Relaxed surfaces of GeSi2As3 (Cm)

Miller indices refer to the conventional cell with roughly a = 6.4 Å, b = 11.2 Å, c = 8.0 Å, beta = 105.5°. A slab's termination, or an adsorbate's site, needn't be the most stable one. Unless it was free, the lattice is the bulk crystal's, which may come from another functional.

A (001) slab (12 As, 4 Ge and 8 Si atoms), relaxed in r2SCAN+D4 with the first 12 atoms held:
24
Lattice="6.3979 0 0 3.199 5.5407 0 0 0 26.3917" pbc="T T F"
Si 1.067 1.847 10.412
Si 4.266 3.694 10.412
Ge 4.268 0 10.455
As 0.065 0 11.52
As 3.168 1.901 11.518
As 6.367 3.64 11.518
As 4.332 0 14.872
As 7.435 1.902 14.875
As 4.236 3.639 14.875
Ge 2.136 0 15.935
Si 5.333 1.847 15.981
Si 2.134 3.694 15.981
As 0.065 0 6.95
As 3.168 1.902 6.951
As 6.367 3.639 6.951
Ge 4.267 0 8.013
Si 1.067 1.847 8.058
Si 4.266 3.694 8.058
Si 5.334 1.846 18.335
Si 2.135 3.695 18.335
Ge 2.137 0 18.378
As 4.332 0 19.443
As 7.435 1.902 19.44
As 4.236 3.639 19.44

A (010) slab (12 As, 4 Ge and 8 Si atoms), relaxed in r2SCAN+D4:
24
Lattice="6.3979 0 0 2.1314 7.9219 0 0 0 23.2442" pbc="T T F"
As 5.317 2.409 6.833
As 7.419 5.473 6.897
Si 3.571 1.155 7.533
Si 5.706 6.777 7.553
Ge 6.286 1.254 8.718
Ge 2.019 6.688 8.734
As 2.082 2.36 8.849
As 4.21 5.577 8.86
Si 3.116 1.202 10.69
As 5.239 2.264 10.72
As 7.361 5.681 10.725
Si 5.239 6.744 10.693
As 2.04 2.264 12.524
As 4.162 5.681 12.519
Si 6.315 1.202 12.554
Si 2.04 6.744 12.551
As 5.281 2.36 14.395
As 7.409 5.577 14.384
Ge 3.087 1.254 14.526
Ge 5.218 6.688 14.51
Si 0.372 1.155 15.711
Si 2.507 6.777 15.691
As 4.22 5.473 16.347
As 2.118 2.409 16.411

A (021) slab (18 As, 6 Ge and 12 Si atoms), relaxed in r2SCAN+D4 with the first 12 atoms held:
36
Lattice="6.3979 0 0 -1.0675 9.6673 0 0 0 27.0214" pbc="T T F"
As 5.3 9.311 11.49
Ge 0.001 5.352 11.939
Si 3.198 8.374 12.079
As 2.197 4.479 12.549
As 3.168 0.64 12.914
Si 3.198 6.445 13.427
Si -0.001 9.432 13.593
As 5.3 5.57 14.105
As 0.065 1.732 14.471
Si -0.001 7.504 14.941
Ge 4.268 0.861 15.08
As 2.101 6.567 15.531
As 2.26 5.742 6.898
As 5.512 3.254 6.976
Ge 3.057 3.374 7.151
Si 0.132 5.26 7.81
As 5.291 7.182 8.346
Si 3.218 6.197 9.027
Si 0.129 3.389 9.14
As 2.258 2.377 9.314
As 2.217 8.182 9.912
Si 3.217 4.265 10.402
Ge 0.001 7.36 10.521
As 5.29 3.325 11.13
As 3.157 2.883 15.904
Ge 3.195 8.52 16.496
Si 1.083 1.935 16.622
As 5.406 7.685 17.105
As 0.126 3.821 17.721
Si 4.393 2.811 17.894
Si 0.013 9.666 17.995
As 2.088 8.683 18.673
Si 4.394 0.935 19.218
Ge 0.927 2.812 19.873
As 0.124 0.45 20.128
As 3.378 2.938 20.059

A (10-2) slab (36 As, 12 Ge and 24 Si atoms), relaxed in r2SCAN+D4 with the first 36 atoms held:
72
Lattice="11.0815 0 0 0 13.2848 0 0 0 27.1617" pbc="T T F"
As 1.901 2.533 10.765
As 5.541 2.455 10.821
As 9.181 2.533 10.765
Ge 0 2.285 12.274
Si 3.694 2.312 12.307
Si 7.387 2.312 12.307
Si 1.847 6.283 12.289
Ge 5.541 6.309 12.326
Si 9.235 6.283 12.289
As 3.639 7.823 12.522
As 7.442 7.823 12.522
As 0 7.748 12.581
As 0 13.172 12.728
As 3.64 13.25 12.673
As 7.441 13.25 12.673
Ge 0 3.741 14.234
Si 3.694 3.715 14.196
Si 7.387 3.715 14.196
Si 1.847 13.029 14.215
Ge 5.541 13.001 14.182
Si 9.235 13.029 14.215
As 1.902 5.255 14.429
As 9.18 5.255 14.429
As 5.541 5.18 14.489
As 5.541 10.604 14.636
As 1.901 10.682 14.58
As 9.181 10.682 14.58
Si 1.847 1.147 16.104
Si 9.235 1.147 16.104
Ge 5.541 1.173 16.142
Ge 0 10.433 16.089
Si 3.694 10.461 16.123
Si 7.387 10.461 16.123
As 3.639 2.687 16.337
As 7.442 2.687 16.337
As 0 2.612 16.397
As 5.541 8.393 7.509
As 1.899 8.453 7.47
As 9.182 8.453 7.47
Ge 0 7.268 8.48
Si 3.689 7.283 8.527
Si 7.393 7.283 8.527
As 0 4.868 8.837
As 3.637 4.938 8.76
As 7.445 4.938 8.76
As 1.901 10.014 9.527
As 9.18 10.014 9.527
As 5.541 9.958 9.573
Ge 5.541 4.842 10.318
Si 3.69 8.666 10.335
Si 7.392 8.666 10.335
Si 1.848 4.868 10.356
Si 9.233 4.868 10.356
Ge 0 8.713 10.37
As 0 7.946 16.524
As 3.71 8.085 16.571
As 7.371 8.085 16.571
Si 1.819 8.604 17.861
Si 9.263 8.604 17.861
Ge 5.541 8.535 18.132
Si 3.708 11.831 18.051
Si 7.373 11.831 18.051
Ge 0 11.881 18.116
As 1.918 0.103 18.237
As 9.164 0.103 18.237
As 5.541 0.032 18.28
Si 1.84 9.406 19.913
Si 9.242 9.406 19.913
As 3.716 10.806 20.193
As 7.365 10.806 20.193
As 0 10.84 20.322
Ge 5.541 9.093 20.477
